Relaxed structures: P6/mmm LaZn5(0001) on P212121 KAs(001)

5 cells of LaZn5(0001) on 3 of KAs(001), with [1-100] along [110]; the film is strained by +2.9% and −2.3% in the plane and −0.1% along its normal. The learned potential PET-MAD placed the film on the substrate, for up to three pairs of terminations. DFT then relaxed up to 6 Å on each side of the interface, with the rest of the substrate held and the rest of the film rigid, and the same atoms of each slab alone.

The interface (48 As, 48 K, 15 La and 75 Zn atoms), relaxed in r2SCAN+rVV10:
186
Lattice="6.4013 6.6334 0 -12.8026 6.6334 0 0 0 48" pbc="T T F"
K -2.206 2.47 6.854
K -8.607 9.103 6.854
K -2.206 9.103 6.854
As 1.051 2.151 7.933
As -5.35 8.785 7.933
As 1.051 8.785 7.933
K -6.818 5.923 8.329
K -0.416 5.923 8.329
K -6.818 12.556 8.329
As -10.14 7.055 8.777
As -3.738 7.055 8.777
As 2.663 7.055 8.777
As -0.565 2.9 9.648
As -6.966 9.533 9.648
As -0.565 9.533 9.648
K -3.788 4.042 10.162
K 2.613 4.042 10.162
K -3.788 10.675 10.162
As -2.114 1.169 10.525
As -8.515 7.802 10.525
As -2.114 7.803 10.525
K -11.695 7.62 11.685
K -5.294 7.62 11.685
K 1.107 7.62 11.685
K -7.488 4.332 12.532
K -1.086 4.332 12.532
K -7.488 10.965 12.532
As -4.292 4.491 13.695
As 2.109 4.491 13.695
As -4.292 11.124 13.695
K -8.982 7.353 14.048
K -2.58 7.353 14.048
K 3.821 7.353 14.048
As -5.807 6.214 14.632
As 0.594 6.214 14.632
As -5.807 12.848 14.632
As -2.607 3.736 15.386
As -9.008 10.369 15.386
As -2.607 10.369 15.386
K 0.62 2.598 15.97
K -5.781 9.231 15.97
K 0.62 9.231 15.97
As -7.493 5.459 16.324
As -1.091 5.459 16.324
As -7.493 12.092 16.324
K -10.688 5.618 17.486
K -4.287 5.618 17.486
K 2.114 5.618 17.486
K -2.114 2.302 18.308
K -8.515 8.935 18.308
K -2.114 8.935 18.308
As 1.091 2.142 19.47
As -5.31 8.776 19.47
As 1.092 8.776 19.47
K -7.021 5.914 19.824
K -0.62 5.914 19.824
K -7.021 12.548 19.824
As -10.196 7.053 20.408
As -3.795 7.053 20.408
As 2.607 7.053 20.408
As -0.594 2.897 21.162
As -6.995 9.531 21.162
As -0.594 9.531 21.162
K -3.821 4.036 21.746
K 2.581 4.036 21.746
K -3.821 10.669 21.746
As -2.109 1.174 22.099
As -8.51 7.808 22.099
As -2.109 7.808 22.099
K -11.716 7.648 23.262
K -5.315 7.648 23.262
K 1.087 7.648 23.262
K -7.568 10.942 24.023
K -1.188 4.19 24.113
K -1.03 10.459 24.378
As 1.947 4.496 25.054
As -4.247 4.297 25.399
K 3.755 7.533 25.42
K -2.708 7.337 25.516
K -8.978 7.102 25.681
As -4.018 10.563 25.801
As 0.38 6.231 25.972
As -5.55 12.463 26.052
As -5.884 5.95 26.219
As 3.569 3.704 26.71
As -2.671 3.767 27.252
As 5.252 5.465 27.42
K -6.396 9.03 27.56
As -1.157 5.633 27.844
As -2.466 10.063 27.752
K 0.525 2.733 27.888
K 0.722 9.155 27.914
As -7.348 5.412 28.213
K 2.401 6.252 28.205
K -3.908 6.882 28.615
K -10.694 5.75 29.085
Zn -7.511 11.467 29.858
Zn -2.983 9.601 30.326
Zn -6.727 4.34 30.5
Zn -1.444 5.247 30.49
Zn -2.219 2.627 30.729
Zn -4.13 4.38 30.693
Zn -8.169 8.967 30.679
Zn -5.645 9.534 30.731
Zn -0.367 0.797 30.763
Zn 2.839 4.247 30.819
Zn -6.485 7.015 30.763
Zn -0.989 7.992 30.82
Zn -10.681 8.448 30.819
Zn 3.612 6.71 30.922
Zn 0.986 6.108 30.956
Zn -1.531 9.935 32.58
Zn -4.329 10.614 32.628
Zn -5.783 5.231 32.669
La -3.671 7.538 32.693
La 1.533 8.751 32.743
La 0.293 3.412 32.783
Zn -2.654 4.456 32.761
Zn -0.677 6.413 32.826
Zn -11.664 7.053 32.801
La -8.716 6.305 32.873
Zn -6.627 8.511 32.915
La -7.322 11.472 32.919
Zn -1.843 1.192 32.976
Zn 2.458 5.676 33.003
Zn -9.502 9.332 32.954
Zn -6.792 4.17 34.831
Zn -4.257 4.842 34.815
Zn -1.049 8.185 34.793
Zn -2.927 10.136 34.832
Zn -2.32 2.849 34.896
Zn -1.705 5.508 34.91
Zn 0.866 6.193 34.909
Zn -6.151 6.823 34.878
Zn -10.618 8.151 34.922
Zn -5.434 9.481 34.902
Zn -4.799 12.132 34.885
Zn -0.343 0.855 34.964
Zn 2.811 4.16 35.005
Zn 3.447 6.847 34.983
Zn -8.041 8.824 34.982
Zn -1.87 1.268 36.999
La 0.265 3.517 36.984
Zn -2.724 4.433 37.001
Zn -5.711 5.248 36.999
Zn 2.397 5.76 37.001
La -8.697 6.17 36.984
Zn -0.59 6.575 36.999
Zn -11.686 7.087 37.001
La -3.576 7.497 36.984
Zn -6.565 8.414 37.001
La 1.545 8.823 36.984
Zn -9.552 9.228 36.999
Zn -1.444 9.74 37.001
Zn -4.431 10.555 36.999
La -7.417 11.477 36.984
Zn -0.377 0.857 39.084
Zn -2.299 2.854 39.109
Zn -6.777 4.186 39.078
Zn 2.822 4.181 39.109
Zn -4.218 4.837 39.084
Zn -1.656 5.512 39.078
Zn 0.904 6.164 39.084
Zn -6.14 6.834 39.109
Zn 3.465 6.839 39.078
Zn -10.618 8.165 39.078
Zn -1.019 8.161 39.109
Zn -8.058 8.817 39.084
Zn -5.497 9.492 39.078
Zn -2.937 10.144 39.084
Zn -4.86 12.141 39.109
Zn -1.864 1.229 41.179
La 0.264 3.516 41.156
Zn -2.725 4.475 41.183
Zn -5.705 5.209 41.179
Zn 2.396 5.801 41.183
La -8.698 6.169 41.156
Zn -0.584 6.535 41.179
Zn -11.687 7.128 41.183
La -3.577 7.496 41.156
Zn -6.566 8.455 41.183
La 1.544 8.822 41.156
Zn -9.546 9.189 41.179
Zn -1.444 9.781 41.183
Zn -4.425 10.515 41.179
La -7.417 11.476 41.156

The strained slab of P6/mmm LaZn5(0001) alone (15 La and 75 Zn atoms), relaxed in r2SCAN+rVV10:
90
Lattice="6.4013 6.6334 0 -12.8026 6.6334 0 0 0 25.6" pbc="T T F"
Zn -7.586 11.483 7.188
Zn -6.816 4.165 7.826
Zn 2.781 4.223 7.849
Zn -4.274 4.815 7.844
Zn -1.745 5.47 7.832
Zn 3.48 6.751 7.788
Zn -10.771 8.426 7.835
Zn -8.117 8.972 7.784
Zn -5.614 9.69 7.848
Zn -0.41 0.703 7.865
Zn -2.291 2.792 7.87
Zn 0.868 6.055 7.866
Zn -6.32 6.854 7.861
Zn -1.024 8.106 7.909
Zn -2.943 9.999 7.854
La -8.699 6.198 9.85
La -3.687 7.575 9.831
La 1.539 8.748 9.826
La 0.187 3.452 9.878
Zn -11.658 7.092 9.913
Zn -4.425 10.624 9.938
Zn -1.928 1.16 10.005
Zn -2.804 4.521 9.996
Zn -5.72 5.161 9.988
Zn 2.401 5.709 9.999
Zn -0.686 6.499 9.996
Zn -6.672 8.493 9.981
Zn -9.545 9.255 10.003
Zn -1.426 9.795 10.021
La -7.378 11.495 10.165
Zn -2.347 2.833 12.023
Zn 0.866 6.17 12.043
Zn -6.181 6.836 12.01
Zn -10.658 8.176 12.048
Zn -1.047 8.158 12.029
Zn -4.821 12.165 12.047
Zn -0.393 0.879 12.063
Zn -6.806 4.196 12.092
Zn 2.768 4.16 12.081
Zn -4.249 4.852 12.07
Zn -1.684 5.48 12.087
Zn 3.421 6.826 12.093
Zn -8.084 8.807 12.097
Zn -5.499 9.459 12.054
Zn -2.97 10.138 12.056
La 0.239 3.516 14.141
La -8.723 6.169 14.141
La -3.602 7.496 14.141
La 1.519 8.822 14.141
La -7.443 11.476 14.141
Zn -1.896 1.267 14.156
Zn -2.75 4.432 14.158
Zn -5.737 5.247 14.156
Zn 2.371 5.759 14.158
Zn -0.616 6.574 14.156
Zn -11.712 7.086 14.158
Zn -6.591 8.412 14.158
Zn -9.578 9.227 14.156
Zn -1.47 9.739 14.158
Zn -4.457 10.554 14.156
Zn -0.403 0.856 16.241
Zn -6.804 4.184 16.235
Zn -4.244 4.836 16.241
Zn -1.682 5.511 16.235
Zn 0.877 6.163 16.241
Zn 3.439 6.838 16.235
Zn -10.644 8.165 16.235
Zn -8.084 8.816 16.241
Zn -5.523 9.491 16.235
Zn -2.963 10.143 16.241
Zn -2.325 2.853 16.266
Zn 2.796 4.18 16.266
Zn -6.166 6.833 16.266
Zn -1.045 8.16 16.266
Zn -4.886 12.14 16.266
Zn -1.89 1.228 18.337
La 0.238 3.515 18.313
Zn -2.751 4.474 18.34
Zn -5.731 5.208 18.337
Zn 2.37 5.8 18.34
La -8.724 6.168 18.313
Zn -0.61 6.534 18.337
Zn -11.713 7.127 18.34
La -3.603 7.495 18.313
Zn -6.592 8.454 18.34
La 1.518 8.822 18.313
Zn -9.572 9.188 18.337
Zn -1.471 9.78 18.34
Zn -4.451 10.514 18.337
La -7.444 11.475 18.313

The interface (48 As, 48 K, 15 La and 75 Zn atoms), relaxed in r2SCAN+rVV10:
186
Lattice="6.4013 6.6334 0 -12.8026 6.6334 0 0 0 48" pbc="T T F"
K -2.206 2.47 6.699
K -8.607 9.103 6.699
K -2.206 9.103 6.699
As 1.051 2.151 7.778
As -5.35 8.785 7.778
As 1.051 8.785 7.778
K -6.818 5.923 8.175
K -0.416 5.923 8.175
K -6.818 12.556 8.175
As -10.14 7.055 8.623
As -3.738 7.055 8.623
As 2.663 7.055 8.623
As -0.565 2.9 9.493
As -6.966 9.533 9.493
As -0.565 9.533 9.493
K -3.788 4.042 10.008
K 2.613 4.042 10.008
K -3.788 10.675 10.008
As -2.114 1.169 10.371
As -8.515 7.802 10.371
As -2.114 7.803 10.371
K -11.695 7.62 11.531
K -5.294 7.62 11.531
K 1.107 7.62 11.531
K -7.488 4.332 12.377
K -1.086 4.332 12.377
K -7.488 10.965 12.377
As -4.292 4.491 13.54
As 2.109 4.491 13.54
As -4.292 11.124 13.54
K -8.982 7.353 13.894
K -2.58 7.353 13.894
K 3.821 7.353 13.894
As -5.807 6.214 14.477
As 0.594 6.214 14.477
As -5.807 12.848 14.477
As -2.607 3.736 15.232
As -9.008 10.369 15.232
As -2.607 10.369 15.232
K 0.62 2.598 15.816
K -5.781 9.231 15.816
K 0.62 9.231 15.816
As -7.493 5.459 16.169
As -1.091 5.459 16.169
As -7.493 12.092 16.169
K -10.688 5.618 17.332
K -4.287 5.618 17.332
K 2.114 5.618 17.332
K -2.114 2.302 18.153
K -8.515 8.935 18.153
K -2.114 8.935 18.153
As 1.091 2.142 19.316
As -5.31 8.776 19.316
As 1.092 8.776 19.316
K -7.021 5.914 19.669
K -0.62 5.914 19.669
K -7.021 12.548 19.669
As -10.196 7.053 20.253
As -3.795 7.053 20.253
As 2.607 7.053 20.253
As -0.594 2.897 21.007
As -6.995 9.531 21.007
As -0.594 9.531 21.007
K -3.821 4.036 21.591
K 2.581 4.036 21.591
K -3.821 10.669 21.591
As -2.109 1.174 21.945
As -8.51 7.808 21.945
As -2.109 7.808 21.945
K -11.716 7.648 23.108
K -5.315 7.648 23.108
K 1.087 7.648 23.108
K -7.524 10.666 23.98
K -1.195 3.879 24.149
K -7.518 4.019 24.107
As 2.175 4.287 25.063
K -2.505 7.228 25.187
As -4.226 10.858 25.244
K 3.781 7.324 25.281
As -4.274 4.335 25.384
K -8.953 7.282 25.356
As -5.868 12.695 25.725
As 0.481 6 25.761
As -5.949 6.051 26.011
As -9.065 10.355 26.899
As -2.726 10.16 27.148
As -2.783 3.765 27.334
K 0.458 2.575 27.509
K 0.308 9.021 27.499
As -7.402 12.176 27.543
K -6.069 9.235 27.564
As -0.887 5.519 27.747
As -7.434 5.341 27.947
K -3.716 6.838 28.043
K 2.471 6.403 28.118
K -10.486 6.232 28.163
La -4.426 4.032 30.715
Zn -7.396 5.126 30.675
Zn -1.548 2.769 30.848
La 0.347 5.258 30.833
La 5.61 6.423 30.77
La -3.145 9.481 30.804
Zn 1.299 2.156 30.86
Zn 3.314 4.351 30.872
Zn -5.34 7.216 30.893
La -8.423 8.049 30.946
Zn -0.171 8.346 30.88
Zn -6.116 10.128 30.912
Zn -2.5 6.475 30.993
Zn 2.601 7.596 30.989
Zn -10.582 5.769 31.093
Zn -2.025 4.649 32.885
Zn -6.458 6.045 32.915
Zn -0.676 10.034 32.866
Zn -7.8 10.618 32.909
Zn -2.667 2.005 33.007
Zn -0.117 2.68 32.995
Zn 2.418 3.288 32.974
Zn -8.98 5.333 32.975
Zn 3.091 5.957 32.973
Zn -3.931 6.673 33.037
Zn -10.999 7.326 33.037
Zn -1.333 7.366 33.005
Zn 1.18 8.012 33.046
Zn -5.84 8.656 33.033
Zn -5.224 11.277 33.044
La -4.551 4.018 35.032
Zn 3.527 4.389 35.036
Zn -7.513 4.932 35.028
La 0.54 5.336 35.023
La 5.659 6.64 35.023
La -8.419 7.972 35.032
La -3.267 9.332 35.014
Zn 1.377 2.272 35.08
Zn -1.577 3.083 35.06
Zn -10.544 5.738 35.076
Zn -2.432 6.26 35.055
Zn -5.414 7.074 35.084
Zn 2.675 7.572 35.08
Zn -0.288 8.42 35.081
Zn -6.299 10.218 35.071
Zn -2.65 2.015 37.14
Zn -0.09 2.677 37.15
Zn 2.472 3.341 37.14
Zn -9.052 5.33 37.15
Zn -6.49 5.995 37.14
Zn -3.931 6.657 37.15
Zn -1.369 7.321 37.14
Zn 1.19 7.984 37.15
Zn -7.771 10.637 37.15
Zn -5.21 11.301 37.14
Zn -2.007 4.669 37.167
Zn 3.114 5.995 37.167
Zn -10.969 7.322 37.167
Zn -5.848 8.649 37.167
Zn -0.727 9.975 37.167
Zn 1.403 2.296 39.199
Zn -1.584 3.059 39.199
Zn 3.537 4.385 39.199
Zn -7.559 4.949 39.199
Zn -10.545 5.712 39.199
Zn -2.437 6.276 39.199
Zn -5.424 7.039 39.199
Zn 2.684 7.603 39.199
Zn -0.303 8.365 39.199
Zn -6.278 10.256 39.199
La -4.568 4.006 39.27
La 0.553 5.333 39.27
La 5.674 6.66 39.27
La -8.409 7.987 39.27
La -3.288 9.313 39.27
Zn -2.006 4.667 41.311
Zn 3.115 5.994 41.311
Zn -10.968 7.321 41.311
Zn -5.847 8.648 41.311
Zn -0.726 9.974 41.311
Zn -2.654 2.011 41.384
Zn -0.093 2.683 41.367
Zn 2.467 3.337 41.384
Zn -9.055 5.336 41.367
Zn -6.495 5.991 41.384
Zn -3.934 6.663 41.367
Zn -1.374 7.317 41.384
Zn 1.187 7.99 41.367
Zn -7.775 10.643 41.367
Zn -5.215 11.298 41.384

The strained slab of P6/mmm LaZn5(0001) alone (15 La and 75 Zn atoms), relaxed in r2SCAN+rVV10:
90
Lattice="6.4013 6.6334 0 -12.8026 6.6334 0 0 0 24" pbc="T T F"
Zn 1.406 2.321 6.723
Zn -1.587 3.046 6.723
Zn 3.534 4.373 6.723
Zn -7.555 4.976 6.723
Zn -10.548 5.703 6.723
Zn -2.435 6.305 6.723
Zn -5.427 7.03 6.723
Zn 2.688 7.63 6.723
Zn -0.307 8.356 6.723
Zn -6.276 10.28 6.722
La -4.571 4.013 6.778
La 0.55 5.339 6.778
La 5.671 6.663 6.778
La -8.412 7.991 6.778
La -3.291 9.32 6.779
Zn -0.09 2.685 8.843
Zn -2.011 4.676 8.825
Zn -9.052 5.338 8.843
Zn -6.491 6.003 8.85
Zn 3.111 6.002 8.826
Zn -3.931 6.665 8.843
Zn -10.973 7.329 8.827
Zn 1.19 7.992 8.842
Zn -5.851 8.656 8.827
Zn -0.73 9.983 8.827
Zn -7.772 10.645 8.843
Zn -5.212 11.309 8.849
Zn -2.651 2.022 8.851
Zn 2.47 3.349 8.85
Zn -1.371 7.33 8.85
Zn 1.4 2.275 10.921
Zn -1.581 3.096 10.921
La -4.571 4.012 10.912
Zn 3.541 4.423 10.921
Zn -7.562 4.929 10.921
La 0.55 5.338 10.912
Zn -10.542 5.749 10.92
Zn -2.44 6.255 10.921
La 5.67 6.665 10.912
Zn -5.421 7.077 10.921
Zn 2.68 7.582 10.921
La -8.412 7.992 10.912
Zn -0.3 8.402 10.921
La -3.291 9.319 10.912
Zn -6.281 10.236 10.921
Zn -2.651 2.022 13.002
Zn -0.091 2.685 13.012
Zn 2.47 3.349 13.002
Zn -2.008 4.676 13.03
Zn -9.053 5.338 13.012
Zn -6.492 6.002 13.002
Zn 3.113 6.003 13.03
Zn -3.932 6.665 13.012
Zn -10.97 7.33 13.03
Zn -1.37 7.329 13.002
Zn 1.189 7.992 13.012
Zn -5.849 8.656 13.03
Zn -0.728 9.983 13.03
Zn -7.773 10.645 13.012
Zn -5.211 11.309 13.002
Zn 1.402 2.304 15.061
Zn -1.585 3.067 15.062
La -4.569 4.014 15.132
Zn 3.536 4.393 15.062
Zn -7.56 4.957 15.061
La 0.552 5.341 15.132
Zn -10.547 5.72 15.062
Zn -2.439 6.284 15.061
La 5.673 6.668 15.132
Zn -5.426 7.046 15.062
Zn 2.682 7.611 15.061
La -8.41 7.994 15.132
Zn -0.305 8.373 15.062
La -3.289 9.321 15.132
Zn -6.279 10.264 15.061
Zn -2.655 2.019 17.246
Zn -0.095 2.691 17.229
Zn 2.466 3.345 17.246
Zn -2.008 4.675 17.173
Zn -9.056 5.344 17.229
Zn -6.496 5.999 17.246
Zn 3.114 6.002 17.173
Zn -3.935 6.671 17.229
Zn -10.969 7.329 17.173
Zn -1.375 7.325 17.246
Zn 1.186 7.998 17.229
Zn -5.848 8.655 17.173
Zn -0.727 9.982 17.173
Zn -7.776 10.651 17.229
Zn -5.216 11.305 17.246
